Relaxed point defects in BaSnLi2S4 (I-42m)

Each is one defect in a periodic cell, named by the atoms that it adds and removes. Nearby atoms may have rearranged, and its site needn't be the most stable one. Unless it was free, the lattice is the bulk crystal's, which may come from another functional.

S in place of one Li atom (Ba6Li11S25Sn6, charge +3), relaxed in r2SCAN+rVV10:
48
Lattice="-6.7781 0 8.2074 -6.7781 0 -8.2074 -3.3891 -10.1672 -4.1037" pbc="T T T"
S -8.852 -8.813 -9.761
Ba -6.734 -6.844 -8.132
S -11.491 -8.684 -6.836
S -8.816 -4.851 -6.793
Li -13.52 -10.155 -6.227
Li -6.818 -3.343 -6.212
Li -10.164 -6.777 -6.026
S -5.372 -5.302 -5.559
S -8.251 -1.315 -5.568
S -7.945 -8.191 -5.271
S -12.367 -5.384 -5.28
Sn -13.593 -7.031 -4.101
Sn -6.751 -6.514 -4.1
Ba -10.19 -3.414 -4.096
Sn -6.876 -0.004 -4.128
S -12.104 -1.314 -2.783
S -5.396 -1.273 -2.763
S -4.945 -7.8 -2.668
S -12.202 -8.205 -2.612
S -8.11 -5.317 -2.598
Li -6.875 -3.209 -2.114
Li -3.297 -0.032 -2.069
Li -10.164 -6.763 -2.039
Li -13.371 -3.199 -2.011
S -3.378 -6.824 -1.653
S -8.724 -8.759 -1.458
S -4.725 -4.774 -1.494
S -1.959 -2.132 -1.48
S -11.614 -4.777 -1.413
S -8.835 -1.966 -1.398
Sn -10.125 -10.132 -0.056
Sn -10.219 -3.37 -0.032
Sn -3.313 -3.43 -0.011
Ba -6.758 -0.006 -0.007
Ba -6.849 -6.714 0.082
S -4.837 -2.175 1.3
S -11.501 -8.809 1.388
S -8.865 -4.742 1.392
S -11.571 -1.972 1.382
Li -10.002 -0.149 1.878
Li -6.865 -3.413 2.028
Li -10.18 -6.769 2.062
Li -3.635 -0.271 2.204
S -8.201 -8.235 2.651
S -8.083 -1.385 2.679
Ba -10.173 -3.283 4.028
S -8.618 -5.777 5.549
Ba -6.801 -0.082 8.115

S in place of one Li atom (Ba6Li11S25Sn6, charge -1), loosely relaxed in r2SCAN+rVV10:
48
Lattice="-6.7781 0 8.2074 -6.7781 0 -8.2074 -3.3891 -10.1672 -4.1037" pbc="T T T"
S -8.877 -8.974 -9.482
S -9.83 -7.134 -9.233
Ba -6.912 -6.675 -8.305
S -8.746 -4.611 -6.761
S -11.641 -8.944 -6.697
Li -10.106 -6.82 -6.704
Li -6.815 -10.113 -6.139
Li -6.751 -3.363 -6.126
S -8.274 -8.126 -5.657
S -12.025 -5.519 -5.694
S -5.438 -5.43 -5.526
S -8.214 -1.448 -5.471
Sn -6.882 -6.824 -4.203
Sn -13.479 -6.714 -4.214
Ba -10.164 -10.133 -4.051
Ba -3.434 -10.092 -4.081
Ba -10.231 -3.456 -4.077
Ba -3.424 -3.493 -4.037
Sn -6.923 -0.183 -3.947
S -5.691 -8.385 -2.882
S -12.232 -8.121 -2.704
S -8.161 -5.425 -2.721
S -12.174 -1.31 -2.692
S -5.433 -1.441 -2.612
Li -10.19 -6.757 -1.985
Li -6.832 -3.399 -1.964
Li -13.453 -3.236 -1.981
Li -10.234 -0.014 -1.956
S -8.847 -8.772 -1.355
S -2.03 -1.954 -1.371
S -11.531 -4.716 -1.317
S -4.828 -4.633 -1.347
S -8.812 -2.011 -1.333
Ba -6.601 -6.868 -0.123
Sn -10.219 -10.148 0.024
Sn -3.407 -3.333 0.035
Sn -10.14 -3.389 0.083
S -11.602 -8.747 1.371
S -8.755 -4.814 1.397
S -11.524 -1.962 1.451
S -4.82 -2.02 1.47
Li -10.181 -6.778 2.012
Li -10.042 -0.025 2.037
Li -6.768 -3.493 2.138
Li -3.522 -0.075 2.107
S -8.161 -8.121 2.72
S -8.17 -1.407 2.752
S -7.798 -5.055 5.254

S in place of one Li atom (Ba6Li11S25Sn6, charge -3), loosely relaxed in r2SCAN+rVV10:
48
Lattice="-6.7781 0 8.2074 -6.7781 0 -8.2074 -3.3891 -10.1672 -4.1037" pbc="T T T"
S -8.672 -9.052 -9.341
Ba -6.881 -6.806 -8.224
S -11.501 -8.945 -6.824
S -8.833 -4.765 -6.84
Li -10.137 -6.938 -6.397
Li -6.87 -3.394 -6.114
S -12.041 -5.712 -5.859
S -8.229 -8.2 -5.515
S -5.528 -5.401 -5.481
S -8.252 -1.503 -5.37
Sn -13.804 -6.561 -4.245
Sn -6.864 -6.818 -4.095
Ba -10.559 -3.588 -4.067
Ba -10.315 -10.138 -4.036
Ba -16.774 -9.776 -3.96
Sn -6.76 -0.229 -3.999
Ba -3.265 -3.602 -3.927
S -12.393 -7.991 -2.762
S -5.672 -8.339 -2.709
S -8.285 -5.44 -2.728
S -12.166 -1.238 -2.595
S -5.426 -1.53 -2.522
Li -10.089 -0.051 -2.151
Li -10.312 -6.803 -2
Li -6.872 -3.44 -2.002
Li -3.42 -0.038 -1.988
Li -13.44 -3.075 -1.647
S -8.934 -8.809 -1.399
S -4.882 -4.698 -1.337
S -8.863 -2.074 -1.343
S -11.593 -4.784 -1.191
S -2.029 -1.913 -1.147
Ba -6.743 -6.859 -0.103
Sn -10.244 -10.147 0.093
Sn -10.186 -3.416 0.13
Sn -3.508 -3.38 0.062
S -8.769 -4.816 1.401
S -11.592 -8.743 1.485
S -11.586 -2.031 1.47
S -4.897 -2.036 1.497
Li -3.51 -0.116 2.103
Li -10.181 -0.018 2.104
Li -6.789 -3.571 2.264
S -7.939 -8.273 2.378
Li -10.02 -6.765 2.444
S -8.27 -1.291 2.773
S -6.992 -4.129 4.563
S -9.317 -6.601 4.832

S in place of one Li atom (Ba6Li11S25Sn6, charge +2, atomic moments summing to 0.6 μB), loosely relaxed in r2SCAN+rVV10:
48
Lattice="-6.7781 0 8.2074 -6.7781 0 -8.2074 -3.3891 -10.1672 -4.1037" pbc="T T T"
S -9.065 -8.711 -9.763
Ba -6.76 -6.797 -8.18
S -11.555 -8.741 -6.771
S -8.79 -4.794 -6.789
Li -6.703 -10.16 -6.167
Li -6.779 -3.381 -6.178
Li -13.572 -10.139 -6.109
Li -10.148 -6.773 -6.102
S -5.362 -5.376 -5.501
S -8.221 -1.385 -5.543
S -8.068 -8.173 -5.394
S -12.174 -5.447 -5.422
Sn -6.832 -6.596 -4.127
Ba -10.196 -3.423 -4.06
Sn -13.551 -6.829 -4.045
Sn -6.964 -0.062 -4.043
S -5.364 -1.256 -2.787
S -12.142 -1.353 -2.717
S -12.208 -8.214 -2.622
S -5.374 -8.127 -2.632
S -14.883 -5.423 -2.616
S -8.151 -5.362 -2.618
Li -13.512 -3.349 -2.054
S -3.595 -7.134 -2.046
Li -10.187 -6.796 -1.997
Li -6.818 -3.266 -2.031
S -8.729 -8.784 -1.401
S -4.886 -4.671 -1.392
S -2.03 -2.058 -1.413
S -8.803 -1.961 -1.353
S -11.557 -4.751 -1.348
Sn -10.133 -10.158 -0.012
Sn -10.174 -3.361 0.03
Sn -3.38 -3.427 0.009
Ba -6.739 -0.009 0.039
Ba -6.83 -6.72 0.105
S -11.506 -8.789 1.389
S -8.829 -4.744 1.447
S -4.798 -2.105 1.398
S -11.544 -1.964 1.44
Li -9.922 -0.184 1.861
Li -10.144 -6.791 2.079
Li -6.771 -3.444 2.08
Li -3.557 -0.224 2.24
S -8.07 -1.432 2.729
S -8.179 -8.166 2.772
Ba -10.139 -3.388 4.131
Ba -6.8 -0.101 8.103

S in place of one Li atom (Ba6Li11S25Sn6, charge -2, atomic moments summing to 0.6 μB), loosely relaxed in r2SCAN+rVV10:
48
Lattice="-6.7781 0 8.2074 -6.7781 0 -8.2074 -3.3891 -10.1672 -4.1037" pbc="T T T"
Ba -10.099 -9.912 -12.141
S -8.738 -8.976 -9.352
Ba -6.868 -6.817 -8.172
S -11.564 -8.932 -6.781
S -8.823 -4.757 -6.824
Li -10.115 -6.939 -6.39
Li -6.876 -3.387 -6.099
S -12.005 -5.671 -5.846
S -8.228 -8.21 -5.5
S -5.549 -5.399 -5.481
S -8.253 -1.477 -5.385
Sn -13.637 -6.521 -4.204
Sn -6.87 -6.828 -4.078
Ba -10.502 -3.534 -4.055
Ba -10.295 -10.156 -4.024
Ba -3.313 -3.578 -3.99
Sn -6.794 -0.188 -3.994
S -5.652 -8.314 -2.685
S -12.375 -7.998 -2.721
S -8.269 -5.425 -2.719
S -5.432 -1.519 -2.552
S -12.16 -1.224 -2.587
Li -10.276 -6.791 -1.988
Li -6.817 -3.468 -2.015
Li -10.102 -0.082 -2.046
Li -3.43 -0.044 -1.998
Li -13.407 -3.081 -1.611
S -8.92 -8.802 -1.373
S -4.766 -4.769 -1.397
S -8.833 -2.078 -1.357
S -11.582 -4.792 -1.195
S -2.029 -1.918 -1.182
Ba -6.735 -6.837 -0.106
Sn -3.484 -3.383 0.047
Sn -10.246 -10.152 0.088
Sn -10.169 -3.404 0.109
S -8.767 -4.813 1.397
S -11.583 -8.754 1.501
S -4.895 -2.057 1.481
S -11.574 -2.037 1.474
Li -3.516 -0.104 2.1
Li -10.228 -0.004 2.145
Li -10.166 -6.734 2.23
Li -6.818 -3.536 2.31
S -8.001 -8.2 2.498
S -8.278 -1.292 2.777
S -9.32 -6.785 4.538
S -7.069 -4.171 4.627

S in place of one Ba atom (Ba5Li12S25Sn6, charge +2), loosely relaxed in r2SCAN+rVV10:
48
Lattice="-6.7781 0 8.2074 -6.7781 0 -8.2074 -3.3891 -10.1672 -4.1037" pbc="T T T"
S -9.645 -9.422 -11.621
S -8.954 -8.887 -9.776
Ba -6.777 -6.746 -8.179
S -8.894 -4.819 -6.867
S -11.636 -8.796 -6.823
Li -6.85 -3.321 -6.36
Li -10.163 -6.839 -6.155
Li -6.54 -10.081 -6.073
S -8.122 -8.201 -5.585
S -5.421 -5.292 -5.567
S -8.242 -1.445 -5.596
S -12.334 -5.601 -5.51
Sn -6.761 -6.767 -4.248
Ba -10.236 -3.482 -4.17
Sn -7.046 -0.21 -4.034
Sn -13.532 -6.734 -3.832
S -5.277 -8.19 -2.876
S -8.113 -5.459 -2.78
S -12.076 -1.35 -2.782
S -5.376 -1.274 -2.779
S -12.205 -8.243 -2.6
S -14.993 -5.389 -2.584
Li -6.752 -3.391 -2.187
Li -3.539 -6.574 -2.135
Li -10.127 -6.793 -2.012
Li -10.111 -0.24 -2.046
Li -13.474 -3.162 -1.89
S -8.706 -8.781 -1.478
S -4.833 -4.703 -1.472
S -11.547 -4.776 -1.422
S -8.708 -2.105 -1.422
S -1.972 -1.959 -1.388
Ba -6.773 -6.716 -0.098
Sn -3.38 -3.357 -0.088
Sn -10.079 -10.16 -0.032
Sn -10.165 -3.407 -0.034
Ba -6.729 -0.038 0.004
S -11.442 -8.717 1.288
S -11.558 -1.937 1.286
S -8.825 -4.815 1.409
S -4.802 -2.106 1.368
Li -3.372 -0.093 1.878
Li -10.356 -6.681 1.968
Li -6.807 -3.425 2.01
Li -10.004 -0.181 1.999
S -8.064 -1.407 2.695
S -8.529 -8.473 3.4
Ba -10.123 -3.31 4.098

S in place of one Ba atom (Ba5Li12S25Sn6, charge +4, atomic moments summing to 1.2 μB), relaxed in r2SCAN+rVV10:
48
Lattice="-6.7781 0 8.2074 -6.7781 0 -8.2074 -3.3891 -10.1672 -4.1037" pbc="T T T"
S -10.629 -9.66 -11.266
S -9.102 -8.934 -10.003
Sn -10.235 -10.165 -8.078
S -11.61 -8.808 -6.782
S -8.724 -4.72 -6.746
Li -6.634 -3.409 -6.524
Li -10.144 -6.761 -6.165
S -8.003 -1.072 -5.966
S -8.144 -8.225 -5.636
S -5.299 -5.397 -5.608
S -12.175 -5.5 -5.465
Sn -6.849 -6.691 -4.4
Ba -10.145 -3.514 -4.09
Sn -13.616 -6.769 -4.048
S -12.166 -1.405 -2.776
S -5.372 -1.366 -2.818
S -12.265 -8.215 -2.667
S -5.318 -8.189 -2.733
S -8.012 -5.556 -2.703
S -14.889 -5.324 -2.623
Li -10.164 -6.842 -2.077
Li -3.375 -6.503 -2.133
Li -6.712 -3.441 -2.051
Li -3.257 -0.004 -2.038
Li -13.506 -3.309 -1.917
Li -10.314 -0.102 -1.811
S -11.478 -4.817 -1.456
S -8.707 -2.084 -1.493
S -8.789 -8.771 -1.412
S -4.765 -4.729 -1.33
S -1.907 -1.875 -1.191
Ba -13.527 -6.728 -0.066
Sn -10.075 -3.458 -0.075
Sn -3.338 -3.365 0.029
Ba -6.771 -0.058 0.017
Ba -6.819 -6.768 0.108
S -11.522 -1.987 1.153
S -11.502 -8.797 1.342
S -8.784 -4.778 1.453
S -4.749 -2.064 1.481
Li -10.133 -0.13 1.782
Li -3.599 -0.025 1.989
Li -10.14 -6.851 2.068
Li -6.743 -3.445 2.091
S -8.153 -1.401 2.664
S -8.327 -8.282 3.008
Ba -10.102 -3.371 4.124
Sn -6.774 -0.026 4.05

S in place of one Ba atom (Ba5Li12S25Sn6, charge -2), relaxed in r2SCAN+rVV10:
48
Lattice="-6.7781 0 8.2074 -6.7781 0 -8.2074 -3.3891 -10.1672 -4.1037" pbc="T T T"
S -8.772 -8.852 -9.47
Ba -6.825 -6.664 -8.187
Li -6.715 -0.544 -7.144
S -8.927 -4.94 -6.702
S -11.536 -8.839 -6.639
Li -6.675 -9.883 -6.166
Li -10.225 -6.851 -6.027
S -5.338 -5.535 -5.464
S -12.224 -5.444 -5.47
S -8.163 -8.128 -5.439
S -8.067 -1.443 -5.248
Ba -3.507 -3.412 -4.174
Sn -13.615 -6.859 -4.131
Ba -10.103 -3.46 -4.081
Sn -6.697 -6.851 -4.031
Sn -6.738 -0.031 -3.92
S -12.19 -8.151 -2.708
S -12.163 -1.457 -2.748
S -5.327 -8.215 -2.63
S -8.129 -5.501 -2.635
S -5.274 -1.357 -2.54
Li -3.342 -6.92 -2.153
Li -13.379 -3.459 -2.072
Li -6.76 -3.446 -2.061
Li -13.514 -10.156 -2.028
Li -10.145 -6.901 -1.917
Li -10.251 -0.101 -1.89
S -8.666 -8.947 -1.48
S -4.8 -4.906 -1.451
S -11.476 -4.803 -1.384
S -1.907 -2.377 -1.363
S -8.733 -2.082 -1.377
S -1.884 -0.541 -0.371
Ba -6.791 -6.929 0.047
Sn -10.164 -3.386 0.036
Sn -3.47 -3.641 0.056
Ba -6.736 -0.055 0.067
S -11.498 -8.64 1.009
S -8.812 -4.83 1.401
S -4.764 -2.171 1.393
S -11.452 -1.918 1.376
Li -3.123 -0.226 1.764
Li -6.814 -3.468 2.084
Li -10.199 -6.939 2.15
S -8.136 -1.449 2.715
S -8.243 -8.279 2.789
Sn -6.709 -0.061 4.069
S -8.162 -5.407 5.47

S in place of one Ba atom (Ba5Li12S25Sn6, charge -4), loosely relaxed in r2SCAN+rVV10:
48
Lattice="-6.7781 0 8.2074 -6.7781 0 -8.2074 -3.3891 -10.1672 -4.1037" pbc="T T T"
S -8.801 -8.84 -9.424
Ba -6.904 -6.689 -8.187
S -8.892 -4.749 -6.862
S -11.502 -8.813 -6.713
Li -7.097 -2.972 -6.712
Li -10.148 -6.772 -6.209
Li -13.467 -10.104 -5.961
S -8.115 -8.17 -5.508
S -12.261 -5.467 -5.488
S -5.476 -5.399 -5.422
S -8.243 -1.367 -5.338
Li -5.691 -9.479 -5.241
Ba -10.181 -3.5 -4.223
Sn -13.664 -6.826 -4.095
Sn -6.848 -6.759 -4.021
Ba -3.468 -3.417 -4.023
Sn -6.77 -0.091 -4.003
S -11.681 -1.138 -3.065
S -5.495 -8.357 -2.865
S -12.245 -8.157 -2.702
S -8.342 -5.502 -2.632
S -5.502 -1.523 -2.579
Li -13.647 -10.16 -2.052
Li -3.528 -7.008 -2.134
Li -6.825 -3.572 -1.975
Li -10.302 -6.898 -1.859
Li -12.932 -2.488 -1.562
S -8.873 -8.877 -1.517
S -5.022 -5.131 -1.405
S -11.648 -4.633 -1.355
S -8.766 -2.089 -1.3
Sn -3.371 -3.36 -0.401
S -1.084 -1.256 -0.379
Ba -6.911 -7.029 0.028
Ba -6.724 -0.032 0.037
Sn -10.183 -3.4 0.104
S -11.345 -8.365 1.076
S -4.807 -2.16 1.318
S -8.802 -4.842 1.425
S -11.552 -2.011 1.455
Li -6.788 -3.401 2.002
Li -3.486 -0.17 2.023
Li -10.126 -6.779 2.292
S -8.186 -1.377 2.609
S -8.211 -8.26 2.784
Sn -6.831 -0.076 4.181
S -8.322 -5.552 5.508
S -8.243 -1.603 5.792

S in place of one Ba atom (Ba5Li12S25Sn6, charge +3, atomic moments summing to 0.6 μB), relaxed in r2SCAN+rVV10:
48
Lattice="-6.7781 0 8.2074 -6.7781 0 -8.2074 -3.3891 -10.1672 -4.1037" pbc="T T T"
S -10.613 -9.662 -11.285
S -9.092 -8.938 -10.012
S -11.599 -8.801 -6.798
S -8.724 -4.715 -6.746
Li -6.608 -3.422 -6.503
Li -6.636 -10.164 -6.16
Li -10.152 -6.751 -6.167
S -7.997 -1.078 -5.972
S -8.157 -8.227 -5.634
S -5.295 -5.409 -5.594
S -12.175 -5.505 -5.452
Sn -6.85 -6.699 -4.406
Ba -10.171 -3.5 -4.085
Sn -13.606 -6.821 -4.049
Sn -6.841 -0.002 -3.983
S -5.374 -1.368 -2.812
S -5.309 -8.201 -2.735
S -8.02 -5.551 -2.718
S -12.248 -8.217 -2.642
S -14.871 -5.337 -2.627
Li -10.18 -6.845 -2.067
Li -3.369 -6.499 -2.149
Li -6.729 -3.444 -2.046
Li -13.486 -3.281 -1.929
Li -10.33 -0.088 -1.808
S -8.716 -2.072 -1.49
S -8.779 -8.765 -1.429
S -11.47 -4.792 -1.436
S -4.777 -4.748 -1.329
S -1.924 -1.893 -1.222
Sn -10.186 -10.151 -0.054
Ba -13.492 -6.753 -0.069
Sn -10.088 -3.421 -0.042
Sn -3.338 -3.368 0.014
Ba -6.785 -0.046 0.031
Ba -6.847 -6.781 0.122
S -11.507 -1.982 1.23
S -11.52 -8.793 1.361
S -8.793 -4.785 1.442
S -4.753 -2.081 1.47
Li -10.1 -0.131 1.792
Li -3.607 -0.037 1.999
Li -10.141 -6.873 2.058
Li -6.762 -3.458 2.085
S -8.129 -1.409 2.661
S -8.338 -8.254 2.982
Ba -10.095 -3.365 4.103
S -5.394 -1.372 5.412

S in place of one Ba atom (Ba5Li12S25Sn6, charge +1, atomic moments summing to 0.7 μB), loosely relaxed in r2SCAN+rVV10:
48
Lattice="-6.7781 0 8.2074 -6.7781 0 -8.2074 -3.3891 -10.1672 -4.1037" pbc="T T T"
S -8.901 -8.876 -9.831
Ba -6.773 -6.757 -8.158
S -11.614 -8.807 -6.866
S -8.884 -4.806 -6.875
Li -6.817 -3.34 -6.33
Li -10.17 -6.829 -6.172
Li -6.569 -10.065 -6.052
S -8.156 -8.172 -5.569
S -8.242 -1.456 -5.609
S -12.295 -5.58 -5.52
S -5.445 -5.342 -5.521
Sn -6.812 -6.768 -4.176
Ba -10.242 -3.456 -4.173
Sn -7.007 -0.183 -4.114
Sn -13.5 -6.722 -3.852
S -16.31 -9.365 -3.535
S -5.408 -8.151 -2.789
S -8.179 -5.412 -2.762
S -12.103 -1.363 -2.772
S -5.377 -1.267 -2.805
S -12.179 -8.215 -2.595
S -14.967 -5.386 -2.593
Li -3.542 -6.623 -2.175
Li -6.775 -3.38 -2.184
Li -10.141 -6.8 -1.988
Li -10.139 -0.22 -2.026
Li -13.491 -3.168 -1.869
S -8.736 -8.806 -1.465
S -4.825 -4.703 -1.48
S -11.556 -4.773 -1.404
S -8.733 -2.097 -1.385
S -1.991 -1.948 -1.407
Ba -6.773 -6.749 -0.125
Sn -3.379 -3.352 -0.098
Sn -10.156 -3.438 0.013
Ba -6.738 -0.016 -0.014
S -11.471 -8.735 1.298
S -4.808 -2.093 1.348
S -8.805 -4.874 1.416
S -11.522 -2.02 1.364
Li -3.381 -0.062 1.89
Li -6.809 -3.434 1.997
Li -10.03 -0.17 1.983
Li -10.334 -6.75 2.058
S -8.075 -1.408 2.678
S -8.348 -8.42 3.278
Ba -10.14 -3.33 4.093
Sn -6.715 -0.001 4.085

S in place of one Ba atom (Ba5Li12S25Sn6, charge -1, atomic moments summing to 0.7 μB), loosely relaxed in r2SCAN+rVV10:
48
Lattice="-6.7781 0 8.2074 -6.7781 0 -8.2074 -3.3891 -10.1672 -4.1037" pbc="T T T"
S -8.758 -8.856 -9.494
Ba -6.782 -6.725 -8.16
Li -6.48 -0.313 -7.202
S -8.911 -4.944 -6.766
S -11.559 -8.856 -6.688
Li -6.914 -10.018 -6.163
Li -10.237 -6.858 -6.075
S -5.322 -5.568 -5.497
S -8.096 -1.374 -5.453
S -8.194 -8.14 -5.414
S -12.205 -5.45 -5.449
Ba -3.517 -3.434 -4.193
Sn -13.609 -6.846 -4.09
Ba -10.037 -3.448 -4.124
Sn -6.701 -6.842 -4.047
Sn -6.786 -0.035 -4.004
S -12.183 -8.154 -2.666
S -8.106 -5.485 -2.653
S -12.121 -1.492 -2.744
S -5.335 -8.197 -2.634
S -5.363 -1.401 -2.604
Li -3.324 -6.899 -2.129
Li -13.313 -3.507 -2.076
Li -10.119 -6.851 -2.037
Li -6.774 -3.452 -2.042
Li -10.25 -0.101 -1.885
S -4.793 -4.869 -1.459
S -8.771 -8.891 -1.393
S -11.441 -4.848 -1.385
S -8.732 -2.085 -1.396
S -1.812 -2.334 -1.309
S -1.772 -0.485 -0.402
Sn -10.153 -3.399 0.025
Ba -6.804 -6.904 0.058
Sn -3.484 -3.614 0.061
Ba -6.798 -0.043 0.059
S -11.586 -8.896 1.298
S -8.803 -4.834 1.411
S -4.75 -2.101 1.371
S -11.449 -1.939 1.365
Li -3.246 -0.084 1.867
Li -6.805 -3.469 2.097
Li -10.125 -0.016 2.065
Li -10.186 -6.977 2.182
S -8.139 -1.461 2.73
S -8.235 -8.287 2.843
Sn -6.723 -0.122 4.123
S -8.152 -5.385 5.505

S in place of one Ba atom (Ba5Li12S25Sn6, charge -3, atomic moments summing to 0.6 μB), loosely relaxed in r2SCAN+rVV10:
48
Lattice="-6.7781 0 8.2074 -6.7781 0 -8.2074 -3.3891 -10.1672 -4.1037" pbc="T T T"
S -8.81 -8.826 -9.466
Ba -6.888 -6.728 -8.215
S -11.528 -8.829 -6.755
S -8.883 -4.8 -6.776
Li -6.888 -3.271 -6.332
Li -10.168 -6.82 -6.183
Li -13.528 -10.12 -6.005
S -8.107 -8.187 -5.505
S -12.22 -5.436 -5.507
S -5.527 -5.35 -5.47
S -8.215 -1.431 -5.356
Li -5.722 -9.52 -5.318
Sn -13.624 -6.79 -4.11
Sn -6.845 -6.762 -4.052
Ba -10.192 -3.464 -4.121
Ba -3.488 -3.404 -4.113
Sn -6.771 -0.093 -4.041
S -5.414 -8.285 -2.901
S -11.872 -1.228 -2.898
S -12.215 -8.136 -2.717
S -8.267 -5.477 -2.619
S -5.505 -1.514 -2.607
Li -3.432 -6.968 -2.182
Li -13.646 -10.138 -2.08
Li -6.817 -3.503 -1.991
Li -10.257 -6.881 -1.826
Li -13.283 -2.822 -1.761
S -8.778 -8.877 -1.495
S -4.873 -4.967 -1.422
S -11.625 -4.683 -1.354
S -8.785 -2.062 -1.324
S -1.365 -1.497 -0.347
Sn -3.346 -3.366 -0.146
Ba -6.834 -6.935 0.006
Ba -6.742 -0.019 0.02
Sn -10.214 -3.363 0.076
S -11.315 -8.351 1.076
S -8.797 -4.795 1.399
S -4.8 -2.115 1.373
S -11.576 -1.983 1.437
Li -6.801 -3.388 2.038
Li -3.379 -0.128 1.973
Li -10.081 -6.735 2.226
S -8.171 -1.343 2.624
S -8.189 -8.202 2.758
Sn -6.801 -0.033 4.152
S -8.251 -5.452 5.494
S -8.472 -1.545 5.773

Li in place of one S atom (Ba6Li13S23Sn6, charge +1), loosely relaxed in r2SCAN+rVV10:
48
Lattice="-6.7781 0 8.2074 -6.7781 0 -8.2074 -3.3891 -10.1672 -4.1037" pbc="T T T"
Sn -9.905 -9.834 -8.497
Ba -6.717 -6.724 -8.023
S -11.497 -8.773 -6.865
S -8.832 -4.767 -6.77
Li -13.51 -10.155 -6.164
Li -10.183 -6.808 -6.162
Li -6.826 -3.337 -6.016
S -8.127 -8.141 -5.481
S -12.18 -5.38 -5.41
S -5.387 -5.408 -5.404
S -8.103 -1.311 -5.432
Ba -10.119 -10.148 -4.169
Sn -13.526 -6.762 -4.082
Ba -3.428 -3.353 -4.066
Ba -10.12 -3.32 -4.064
Sn -6.808 -6.774 -4.039
S -5.424 -1.257 -2.813
S -5.391 -8.161 -2.675
S -8.167 -5.394 -2.652
S -12.168 -1.366 -2.671
S -12.436 -8.293 -2.546
S -15.066 -5.7 -2.531
Li -15.055 -8.287 -2.416
Li -3.803 -6.464 -2.21
Li -13.545 -3.434 -2.064
Li -6.816 -3.238 -2.127
Li -3.423 -0.049 -2.104
Li -10.169 -6.783 -1.975
S -2.023 -2.138 -1.475
S -8.813 -8.786 -1.404
S -11.571 -4.792 -1.394
S -4.942 -4.638 -1.316
S -8.814 -1.991 -1.285
Sn -10.183 -3.444 0.029
Sn -3.407 -3.387 0.028
Ba -0.201 -0.201 -0.031
Ba -6.809 -6.815 0.055
S -11.545 -8.848 1.415
S -11.57 -2.034 1.409
S -4.729 -1.98 1.422
S -8.834 -4.823 1.456
Li -9.819 -0.441 1.66
Li -6.741 -3.41 1.954
Li -10.179 -6.85 2.176
Li -3.347 -0.016 2.159
S -8.041 -1.501 2.737
S -8.218 -8.26 2.975
Sn -6.755 -0.02 4.108

Li in place of one S atom (Ba6Li13S23Sn6, charge +3), relaxed in r2SCAN+rVV10:
48
Lattice="-6.7781 0 8.2074 -6.7781 0 -8.2074 -3.3891 -10.1672 -4.1037" pbc="T T T"
Ba -6.659 -6.67 -8.038
S -8.728 -4.709 -6.786
S -11.598 -8.725 -6.631
Li -6.757 -10.108 -6.166
Li -10.04 -6.727 -6.16
Li -13.711 -10.091 -5.964
Li -6.706 -3.44 -6.001
S -8.122 -8.146 -5.512
S -12.138 -5.44 -5.542
S -8.144 -1.391 -5.466
S -5.26 -5.461 -5.305
Sn -13.473 -6.703 -4.105
Ba -10.196 -3.422 -4.118
Sn -6.785 -6.833 -4.037
Ba -10.061 -10.069 -3.943
Sn -7.402 -0.546 -3.44
Li -3.912 -6.29 -2.882
S -5.336 -8.219 -2.66
Li -15.212 -8.053 -2.67
S -8.139 -5.415 -2.678
S -12.159 -1.382 -2.682
S -15.043 -5.61 -2.597
S -5.377 -1.352 -2.634
S -12.46 -8.236 -2.525
Li -13.59 -3.405 -2.098
Li -10.126 -6.76 -1.935
Li -6.73 -3.437 -1.93
S -11.555 -4.755 -1.455
S -2.085 -2.078 -1.532
S -4.809 -4.738 -1.356
S -8.73 -1.895 -1.379
S -8.767 -8.757 -1.345
Ba -0.207 -0.225 -0.11
Ba -6.755 -6.793 0.004
Sn -10.183 -3.406 -0.048
Sn -3.365 -3.409 -0.009
S -8.781 -4.747 1.337
S -11.517 -8.816 1.397
S -11.542 -1.98 1.35
S -4.699 -2.02 1.401
Li -9.803 -0.371 1.687
Li -6.705 -3.392 1.927
Li -10.12 -6.827 2.046
Li -3.418 -0.004 2.128
S -8.003 -1.466 2.703
S -8.288 -8.179 3.038
Ba -10.115 -3.289 4.056
Sn -6.737 -0.011 4.12

Li in place of one Ba atom (Ba5Li13S24Sn6, charge -1), relaxed in r2SCAN+rVV10:
48
Lattice="-6.7781 0 8.2074 -6.7781 0 -8.2074 -3.3891 -10.1672 -4.1037" pbc="T T T"
S -8.77 -8.762 -9.507
Ba -6.766 -6.773 -8.176
S -11.547 -8.803 -6.776
S -8.795 -4.746 -6.81
Li -10.161 -6.786 -6.19
Li -6.8 -3.3 -6.219
Li -6.747 -10.154 -6.108
S -8.14 -8.133 -5.479
S -12.199 -5.433 -5.513
S -5.408 -5.381 -5.481
S -8.182 -1.406 -5.398
Ba -10.175 -10.163 -4.119
Sn -13.599 -6.808 -4.118
Sn -6.731 -6.801 -4.068
Ba -10.195 -3.393 -4.086
Ba -3.405 -3.35 -4.099
Sn -6.782 0 -4.105
S -5.32 -8.213 -2.772
S -12.188 -8.141 -2.716
S -8.136 -5.414 -2.693
S -5.398 -1.357 -2.67
Li -13.657 -10.137 -2.149
Li -10.164 -6.773 -2.062
Li -3.359 -6.848 -2.133
Li -6.771 -3.385 -2.064
Li -13.557 -3.36 -1.986
Li -10.195 -0.012 -2.007
S -8.762 -8.808 -1.454
S -11.542 -4.761 -1.383
S -4.742 -4.77 -1.397
S -8.799 -2.035 -1.378
S -1.951 -1.956 -1.361
Ba -6.769 -6.821 -0.012
Sn -10.207 -3.361 0.041
Sn -3.356 -3.363 -0.03
S -11.615 -1.95 1.337
S -11.498 -8.815 1.384
S -8.812 -4.776 1.402
S -4.759 -2.026 1.378
Li -3.283 -0.029 1.947
Li -6.787 -3.405 2.018
Li -10.172 -6.803 2.139
S -8.179 -1.367 2.651
S -8.218 -8.216 2.751
Li -10.159 -10.154 3.195
Sn -6.777 -0.001 4.03
S -8.145 -5.388 5.486
S -5.442 -1.35 5.488
